Relaxed crystal structures

SrGeO3 (Pm-3m), relaxed in r2SCANh:
{"group": "Pm-3m", "cell": {"a": 3.79}, "sites": [["Sr", "1a", 0, 0, 0], ["Ge", "1b", 0.5, 0.5, 0.5], ["O", "3c", 0, 0.5, 0.5]]}

Sr16HfGe15O48 (Fm-3m), relaxed in r2SCANh:
{"group": "Fm-3m", "cell": {"a": 15.242}, "sites": [["Sr", "32f", 0.1272, 0.1272, 0.1272], ["Sr", "32f", 0.3747, 0.3747, 0.3747], ["Hf", "4a", 0, 0, 0], ["Ge", "4b", 0.5, 0.5, 0.5], ["Ge", "8c", 0.25, 0.25, 0.25], ["Ge", "24d", 0, 0.25, 0.25], ["Ge", "24e", 0.2523, 0, 0], ["O", "24e", 0.1326, 0, 0], ["O", "24e", 0.3756, 0, 0], ["O", "48g", 0.1255, 0.25, 0.25], ["O", "96j", 0, 0.1257, 0.2508]]}

Sr16SnGe15O48 (Fm-3m), relaxed in r2SCANh:
{"group": "Fm-3m", "cell": {"a": 15.225}, "sites": [["Sr", "32f", 0.1266, 0.1266, 0.1266], ["Sr", "32f", 0.3748, 0.3748, 0.3748], ["Sn", "4a", 0, 0, 0], ["Ge", "4b", 0.5, 0.5, 0.5], ["Ge", "8c", 0.25, 0.25, 0.25], ["Ge", "24d", 0, 0.25, 0.25], ["Ge", "24e", 0.252, 0, 0], ["O", "24e", 0.1314, 0, 0], ["O", "24e", 0.3755, 0, 0], ["O", "48g", 0.1254, 0.25, 0.25], ["O", "96j", 0, 0.1255, 0.2508]]}

Sr16Ge16O47S (I4/mmm), relaxed in r2SCANh:
{"group": "I4/mmm", "cell": {"a": 10.732, "c": 15.412}, "sites": [["Sr", "8i", 0.2509, 0, 0], ["Sr", "8j", 0.2408, 0.5, 0], ["Sr", "16n", 0, 0.2522, 0.2476], ["Ge", "4e", 0, 0, 0.1214], ["Ge", "4e", 0, 0, 0.3588], ["Ge", "8g", 0, 0.5, 0.1254], ["Ge", "16m", 0.2484, 0.2484, 0.374], ["O", "2a", 0, 0, 0], ["O", "4c", 0, 0.5, 0], ["O", "4d", 0, 0.5, 0.25], ["O", "4e", 0, 0, 0.2419], ["O", "8f", 0.25, 0.25, 0.25], ["O", "8h", 0.2557, 0.2557, 0], ["O", "16m", 0.126, 0.126, 0.1221], ["O", "16m", 0.1257, 0.1257, 0.3644], ["O", "32o", 0.1245, 0.3754, 0.1247], ["S", "2b", 0, 0, 0.5]]}

BaSr15Ge16O48 (Fm-3m), relaxed in r2SCANh:
{"group": "Fm-3m", "cell": {"a": 15.187}, "sites": [["Ba", "4a", 0, 0, 0], ["Sr", "4b", 0.5, 0.5, 0.5], ["Sr", "8c", 0.25, 0.25, 0.25], ["Sr", "24d", 0, 0.25, 0.25], ["Sr", "24e", 0.2506, 0, 0], ["Ge", "32f", 0.1256, 0.1256, 0.1256], ["Ge", "32f", 0.3749, 0.3749, 0.3749], ["O", "48h", 0, 0.127, 0.127], ["O", "48i", 0.5, 0.125, 0.125], ["O", "96k", 0.1252, 0.1252, 0.2502]]}

Sr15CaGe16O48 (Fm-3m), relaxed in r2SCANh:
{"group": "Fm-3m", "cell": {"a": 15.142}, "sites": [["Sr", "4a", 0, 0, 0], ["Sr", "8c", 0.25, 0.25, 0.25], ["Sr", "24d", 0, 0.25, 0.25], ["Sr", "24e", 0.2504, 0, 0], ["Ca", "4b", 0.5, 0.5, 0.5], ["Ge", "32f", 0.125, 0.125, 0.125], ["Ge", "32f", 0.3754, 0.3754, 0.3754], ["O", "48h", 0, 0.125, 0.125], ["O", "48i", 0.5, 0.1238, 0.1238], ["O", "96k", 0.1249, 0.1249, 0.2502]]}

Sr16Ge15SiO48 (Fm-3m), relaxed in r2SCANh:
{"group": "Fm-3m", "cell": {"a": 15.123}, "sites": [["Sr", "32f", 0.1248, 0.1248, 0.1248], ["Sr", "32f", 0.3756, 0.3756, 0.3756], ["Ge", "4a", 0, 0, 0], ["Ge", "8c", 0.25, 0.25, 0.25], ["Ge", "24d", 0, 0.25, 0.25], ["Ge", "24e", 0.2515, 0, 0], ["Si", "4b", 0.5, 0.5, 0.5], ["O", "24e", 0.1254, 0, 0], ["O", "24e", 0.3791, 0, 0], ["O", "48g", 0.1248, 0.25, 0.25], ["O", "96j", 0, 0.1248, 0.2505]]}

Sr16TiGe15O48 (Fm-3m), relaxed in r2SCANh:
{"group": "Fm-3m", "cell": {"a": 15.186}, "sites": [["Sr", "32f", 0.1257, 0.1257, 0.1257], ["Sr", "32f", 0.3749, 0.3749, 0.3749], ["Ti", "4a", 0, 0, 0], ["Ge", "4b", 0.5, 0.5, 0.5], ["Ge", "8c", 0.25, 0.25, 0.25], ["Ge", "24d", 0, 0.25, 0.25], ["Ge", "24e", 0.2507, 0, 0], ["O", "24e", 0.1279, 0, 0], ["O", "24e", 0.3751, 0, 0], ["O", "48g", 0.1252, 0.25, 0.25], ["O", "96j", 0, 0.1253, 0.2502]]}
